Relaxed structures: P42/mnm ZnF2(100) on P21 Te2O5(001)

5 cells of ZnF2(100) on 3 of Te2O5(001), with [010] along [010]; the film is strained by +2.9% and −0.1% in the plane and −2.0% along its normal. The learned potential PET-MAD placed the film on the substrate, for up to three pairs of terminations. DFT then relaxed up to 6 Å on each side of the interface, with the rest of the substrate held and the rest of the film rigid, and the same atoms of each slab alone.

The interface (80 F, 90 O, 36 Te and 40 Zn atoms), relaxed in r2SCAN+rVV10:
246
Lattice="4.6808 0 0 0 16.1119 0 0 0 56" pbc="T T F"
O 1.762 0.84 7.29
O 1.762 6.211 7.29
O 1.762 11.581 7.29
Te 0.272 1.297 8.175
Te 0.272 6.667 8.175
Te 0.272 12.038 8.175
O 0.951 2.681 9.403
O 0.951 8.052 9.403
O 0.951 13.422 9.403
O 0.422 5.297 9.557
O 0.422 10.668 9.557
O 0.422 16.038 9.557
O 2.999 1.237 10.375
O 3.069 3.908 10.412
O 2.999 6.608 10.375
O 3.069 9.278 10.412
O 2.999 11.978 10.375
O 3.069 14.649 10.412
Te 1.829 2.623 11.087
Te 1.829 7.994 11.087
Te 1.829 13.364 11.087
Te 4.152 5.284 11.235
Te 4.152 10.654 11.235
Te 4.152 16.025 11.235
O 0.676 1.296 11.931
O 0.733 3.983 11.906
O 0.676 6.667 11.931
O 0.733 9.354 11.906
O 0.676 12.037 11.931
O 0.733 14.724 11.906
O 2.795 2.541 12.747
O 2.795 7.911 12.747
O 2.795 13.282 12.747
O 3.325 5.239 12.928
O 3.325 10.61 12.928
O 3.325 15.981 12.928
Te 2.35 1.25 14.108
Te 2.35 6.62 14.108
Te 2.35 11.991 14.108
O 3.993 1.565 14.944
O 3.993 6.936 14.944
O 3.993 12.306 14.944
O 1.652 2.971 15.041
O 1.652 8.341 15.041
O 1.652 13.712 15.041
Te 0.009 3.286 15.878
Te 0.009 8.656 15.878
Te 0.009 14.027 15.878
O 0.985 4.667 17.057
O 0.985 10.037 17.057
O 0.985 15.408 17.057
O 0.438 2.013 17.24
O 0.438 7.383 17.24
O 0.438 12.754 17.24
O 3.064 3.296 18.041
O 3.064 8.667 18.041
O 3.064 14.037 18.041
O 3.051 0.617 18.079
O 3.051 5.987 18.079
O 3.051 11.358 18.079
Te 1.836 4.66 18.71
Te 1.836 10.031 18.71
Te 1.836 15.402 18.71
Te 4.176 1.944 18.903
Te 4.176 7.314 18.903
Te 4.176 12.685 18.903
O 0.71 0.617 19.534
O 0.71 5.987 19.534
O 0.71 11.358 19.534
O 0.724 3.308 19.572
O 0.724 8.679 19.572
O 0.724 14.049 19.572
O 2.779 4.591 20.372
O 2.779 9.962 20.372
O 2.779 15.333 20.372
O 3.325 1.937 20.555
O 3.325 7.308 20.555
O 3.325 12.679 20.555
Te 2.35 3.318 21.735
Te 2.35 8.689 21.735
Te 2.35 14.06 21.735
O 3.993 3.634 22.571
O 3.993 9.004 22.571
O 3.993 14.375 22.571
O 1.652 5.039 22.669
O 1.652 10.41 22.669
O 1.652 15.78 22.669
Te 0.009 5.354 23.505
Te 0.009 10.725 23.505
Te 0.009 16.096 23.505
O 0.969 1.343 24.683
O 0.975 12.089 24.714
O 0.431 4.054 24.841
O 0.958 6.713 24.759
O 0.449 14.792 24.85
O 0.396 9.434 24.886
O 3.067 2.595 25.617
O 3.041 16.038 25.631
O 2.977 5.282 25.689
O 3.004 10.673 25.704
O 3.079 13.361 25.734
O 3.073 7.949 25.809
Te 1.837 1.302 26.336
Te 1.8 6.663 26.436
Te 1.825 12.076 26.378
Te 4.135 3.933 26.477
Te 4.191 14.734 26.515
Te 4.147 9.349 26.571
O 0.756 2.688 27.131
O 0.587 5.343 27.2
O 0.728 8.067 27.233
O 0.66 10.749 27.232
O 0.715 13.422 27.187
O 0.706 16.101 27.195
O 2.862 1.312 27.943
O 3.305 3.849 28.131
O 2.723 11.99 28.088
O 3.269 14.736 28.149
O 2.634 6.45 28.18
O 3.276 9.356 28.225
Te 2.07 4.929 29.286
Te 2.161 10.653 29.348
Te 2.789 0.079 29.417
O 4.517 0.382 29.999
F 1.248 12.331 30.206
F 1.238 6.448 30.383
O 3.474 4.9 30.535
O 3.591 10.97 30.508
F 2.655 2.132 30.561
F 3.466 8.064 30.739
F 3.353 14.273 30.895
Zn 4.27 12.64 31.41
Zn 4.005 3.177 31.539
Zn 4.233 6.429 31.532
Zn 4.221 9.516 31.743
Zn 4.477 15.88 31.833
F 0.412 1.596 32.445
F 0.545 4.588 32.375
F 0.673 14.261 32.437
F 0.56 11.069 32.489
F 0.541 7.966 32.554
F 2.826 16.035 32.946
F 2.879 6.309 33.042
F 2.955 12.667 33.03
F 2.83 3.108 33.113
F 2.827 9.545 33.114
Zn 1.858 1.506 33.907
Zn 1.874 4.718 33.889
Zn 1.928 7.904 33.944
Zn 2.023 14.312 33.853
Zn 1.908 11.16 33.955
F 0.947 15.963 34.703
F 0.963 3.093 34.814
F 0.969 6.295 34.79
F 0.991 9.537 34.843
F 1.016 12.776 34.815
F 3.31 1.452 35.298
F 3.308 4.704 35.312
F 3.334 7.916 35.321
F 3.34 11.157 35.331
F 3.356 14.378 35.279
Zn 4.247 3.088 36.201
Zn 4.247 6.31 36.201
Zn 4.247 9.533 36.201
Zn 4.247 12.755 36.201
Zn 4.247 15.977 36.201
F 0.467 1.482 37.12
F 0.467 4.704 37.12
F 0.467 7.927 37.12
F 0.467 11.149 37.12
F 0.467 14.371 37.12
F 2.807 3.094 37.577
F 2.807 6.316 37.577
F 2.807 9.539 37.577
F 2.807 12.761 37.577
F 2.807 15.984 37.577
Zn 1.906 1.477 38.496
Zn 1.906 4.699 38.496
Zn 1.906 7.921 38.496
Zn 1.906 11.144 38.496
Zn 1.906 14.366 38.496
F 1.008 3.081 39.417
F 1.008 6.303 39.417
F 1.008 9.525 39.417
F 1.008 12.748 39.417
F 1.008 15.97 39.417
F 3.349 1.47 39.87
F 3.349 4.692 39.87
F 3.349 7.915 39.87
F 3.349 11.137 39.87
F 3.349 14.36 39.87
Zn 4.247 3.088 40.792
Zn 4.247 6.31 40.792
Zn 4.247 9.533 40.792
Zn 4.247 12.755 40.792
Zn 4.247 15.977 40.792
F 0.467 1.482 41.711
F 0.467 4.704 41.711
F 0.467 7.927 41.711
F 0.467 11.149 41.711
F 0.467 14.371 41.711
F 2.807 3.094 42.168
F 2.807 6.316 42.168
F 2.807 9.539 42.168
F 2.807 12.761 42.168
F 2.807 15.984 42.168
Zn 1.906 1.477 43.087
Zn 1.906 4.699 43.087
Zn 1.906 7.921 43.087
Zn 1.906 11.144 43.087
Zn 1.906 14.366 43.087
F 0.996 3.086 43.991
F 0.996 6.308 43.991
F 0.996 9.531 43.991
F 0.996 12.753 43.991
F 0.996 15.976 43.991
F 3.334 1.479 44.483
F 3.334 4.701 44.483
F 3.334 7.924 44.483
F 3.334 11.146 44.483
F 3.334 14.368 44.483
Zn 4.251 3.09 45.387
Zn 4.251 6.312 45.387
Zn 4.251 9.534 45.387
Zn 4.251 12.757 45.387
Zn 4.251 15.979 45.387
F 0.512 1.478 46.273
F 0.512 4.701 46.273
F 0.512 7.923 46.273
F 0.512 11.146 46.273
F 0.512 14.368 46.273
F 2.913 3.091 46.843
F 2.913 6.313 46.843
F 2.913 9.535 46.843
F 2.913 12.758 46.843
F 2.913 15.98 46.843
Zn 1.863 1.466 47.73
Zn 1.863 4.688 47.73
Zn 1.863 7.91 47.73
Zn 1.863 11.133 47.73
Zn 1.863 14.355 47.73
F 1.304 3.074 48.677
F 1.304 6.296 48.677
F 1.304 9.518 48.677
F 1.304 12.741 48.677
F 1.304 15.963 48.677

The strained slab of P42/mnm ZnF2(100) alone (80 F and 40 Zn atoms), relaxed in r2SCAN+rVV10:
120
Lattice="4.6808 0 0 0 16.1119 0 0 0 32" pbc="T T F"
F 3.638 1.474 6.979
F 3.639 4.696 6.979
F 3.638 7.918 6.979
F 3.638 11.141 6.979
F 3.639 14.363 6.979
Zn 4.184 3.087 7.929
Zn 4.184 6.309 7.93
Zn 4.184 9.531 7.929
Zn 4.183 12.754 7.93
Zn 4.184 15.976 7.93
F 0.58 1.483 8.802
F 0.58 4.706 8.803
F 0.58 7.929 8.803
F 0.579 11.15 8.803
F 0.579 14.373 8.803
F 2.851 3.093 9.383
F 2.849 6.316 9.384
F 2.849 9.538 9.382
F 2.849 12.761 9.384
F 2.849 15.983 9.383
Zn 1.902 1.484 10.268
Zn 1.902 4.705 10.268
Zn 1.901 7.928 10.268
Zn 1.901 11.15 10.268
Zn 1.901 14.373 10.268
F 0.984 3.095 11.168
F 0.985 6.317 11.167
F 0.982 9.54 11.166
F 0.983 12.762 11.166
F 0.984 15.985 11.167
F 3.329 1.483 11.653
F 3.329 4.705 11.653
F 3.329 7.927 11.653
F 3.33 11.15 11.652
F 3.329 14.372 11.653
Zn 4.24 3.094 12.557
Zn 4.24 6.316 12.557
Zn 4.24 9.539 12.557
Zn 4.24 12.761 12.557
Zn 4.24 15.983 12.557
F 0.46 1.488 13.476
F 0.46 4.71 13.476
F 0.46 7.933 13.476
F 0.46 11.155 13.476
F 0.46 14.377 13.476
F 2.8 3.1 13.933
F 2.8 6.322 13.933
F 2.8 9.545 13.933
F 2.8 12.767 13.933
F 2.8 15.99 13.933
Zn 1.899 1.483 14.852
Zn 1.899 4.705 14.852
Zn 1.899 7.927 14.852
Zn 1.899 11.15 14.852
Zn 1.899 14.372 14.852
F 1.001 3.087 15.774
F 1.001 6.309 15.774
F 1.001 9.531 15.774
F 1.001 12.754 15.774
F 1.001 15.976 15.774
F 3.342 1.476 16.227
F 3.342 4.699 16.227
F 3.342 7.921 16.227
F 3.342 11.143 16.227
F 3.342 14.366 16.227
Zn 4.24 3.094 17.148
Zn 4.24 6.316 17.148
Zn 4.24 9.539 17.148
Zn 4.24 12.761 17.148
Zn 4.24 15.983 17.148
F 0.46 1.488 18.067
F 0.46 4.71 18.067
F 0.46 7.933 18.067
F 0.46 11.155 18.067
F 0.46 14.377 18.067
F 2.8 3.1 18.524
F 2.8 6.322 18.524
F 2.8 9.545 18.524
F 2.8 12.767 18.524
F 2.8 15.99 18.524
Zn 1.899 1.483 19.443
Zn 1.899 4.705 19.443
Zn 1.899 7.927 19.443
Zn 1.899 11.15 19.443
Zn 1.899 14.372 19.443
F 0.989 3.092 20.347
F 0.989 6.314 20.347
F 0.989 9.537 20.347
F 0.989 12.759 20.347
F 0.989 15.982 20.347
F 3.326 1.485 20.839
F 3.326 4.707 20.839
F 3.326 7.93 20.839
F 3.326 11.152 20.839
F 3.326 14.374 20.839
Zn 4.244 3.096 21.743
Zn 4.244 6.318 21.743
Zn 4.244 9.54 21.743
Zn 4.244 12.763 21.743
Zn 4.244 15.985 21.743
F 0.505 1.484 22.629
F 0.505 4.707 22.629
F 0.505 7.929 22.629
F 0.505 11.152 22.629
F 0.505 14.374 22.629
F 2.906 3.097 23.199
F 2.906 6.319 23.199
F 2.906 9.541 23.199
F 2.906 12.764 23.199
F 2.906 15.986 23.199
Zn 1.856 1.472 24.087
Zn 1.856 4.694 24.087
Zn 1.856 7.917 24.087
Zn 1.856 11.139 24.087
Zn 1.856 14.361 24.087
F 1.297 3.08 25.033
F 1.297 6.302 25.033
F 1.297 9.524 25.033
F 1.297 12.747 25.033
F 1.297 15.969 25.033
